Relaxed crystal structures

CsLiHgS2 (I-4m2), relaxed in r2SCAN+rVV10:
{"group": "I-4m2", "cell": {"a": 4.232, "c": 14.102}, "sites": [["Cs", "2a", 0, 0, 0], ["Li", "2c", 0, 0.5, 0.25], ["Hg", "2d", 0, 0.5, 0.75], ["S", "4e", 0, 0, 0.3532]]}

KLiHgS2 (P3m1), relaxed in r2SCAN+rVV10:
{"group": "P3m1", "cell": {"a": 4.19, "c": 7.58}, "sites": [["K", "1a", 0, 0, 0], ["S", "1b", "1/3", "2/3", 0.2665], ["Hg", "1b", "1/3", "2/3", 0.5963], ["S", "1c", "2/3", "1/3", 0.7249], ["Li", "1c", "2/3", "1/3", 0.3431]]}

KLiCdTe2 (P3m1), relaxed in r2SCAN+rVV10:
{"group": "P3m1", "cell": {"a": 4.666, "c": 8.317}, "sites": [["K", "1a", 0, 0, 0], ["Te", "1b", "1/3", "2/3", 0.2583], ["Cd", "1b", "1/3", "2/3", 0.5921], ["Te", "1c", "2/3", "1/3", 0.7186], ["Li", "1c", "2/3", "1/3", 0.347]]}

CsLiHgS2 (P3m1), relaxed in r2SCAN+rVV10:
{"group": "P3m1", "cell": {"a": 4.238, "c": 8.32}, "sites": [["Cs", "1a", 0, 0, 0], ["S", "1b", "1/3", "2/3", 0.2905], ["Hg", "1b", "1/3", "2/3", 0.5912], ["S", "1c", "2/3", "1/3", 0.7017], ["Li", "1c", "2/3", "1/3", 0.3619]]}

Li2HgS2 (P-4m2), relaxed in r2SCAN+rVV10:
{"group": "P-4m2", "cell": {"a": 4.058, "c": 5.873}, "sites": [["Hg", "1a", 0, 0, 0], ["Li", "1c", 0.5, 0.5, 0.5], ["Li", "1d", 0, 0, 0.5], ["S", "2g", 0, 0.5, 0.274]]}

LiBaAgS2 (P3m1), relaxed in r2SCAN+rVV10:
{"group": "P3m1", "cell": {"a": 4.325, "c": 7.134}, "sites": [["Ba", "1a", 0, 0, 0], ["S", "1b", "1/3", "2/3", 0.2663], ["Ag", "1b", "1/3", "2/3", 0.6278], ["S", "1c", "2/3", "1/3", 0.7366], ["Li", "1c", "2/3", "1/3", 0.3909]]}

LiBaAuS2 (P3m1), relaxed in r2SCAN+rVV10:
{"group": "P3m1", "cell": {"a": 4.293, "c": 7.115}, "sites": [["Ba", "1a", 0, 0, 0], ["S", "1b", "1/3", "2/3", 0.2693], ["Au", "1b", "1/3", "2/3", 0.6452], ["S", "1c", "2/3", "1/3", 0.729], ["Li", "1c", "2/3", "1/3", 0.3889]]}

LiBaAgSe2 (P3m1), relaxed in r2SCAN+rVV10:
{"group": "P3m1", "cell": {"a": 4.489, "c": 7.391}, "sites": [["Ba", "1a", 0, 0, 0], ["Se", "1b", "1/3", "2/3", 0.266], ["Ag", "1b", "1/3", "2/3", 0.6304], ["Se", "1c", "2/3", "1/3", 0.7387], ["Li", "1c", "2/3", "1/3", 0.3891]]}

KLiHgS2 (I-4m2), relaxed in r2SCAN+rVV10:
{"group": "I-4m2", "cell": {"a": 4.116, "c": 13.419}, "sites": [["K", "2a", 0, 0, 0], ["Li", "2c", 0, 0.5, 0.25], ["Hg", "2d", 0, 0.5, 0.75], ["S", "4e", 0, 0, 0.3634]]}

KLiCdSe2 (P3m1), relaxed in r2SCAN+rVV10:
{"group": "P3m1", "cell": {"a": 4.352, "c": 7.84}, "sites": [["K", "1a", 0, 0, 0], ["Se", "1b", "1/3", "2/3", 0.2626], ["Cd", "1b", "1/3", "2/3", 0.5939], ["Se", "1c", "2/3", "1/3", 0.7181], ["Li", "1c", "2/3", "1/3", 0.3408]]}
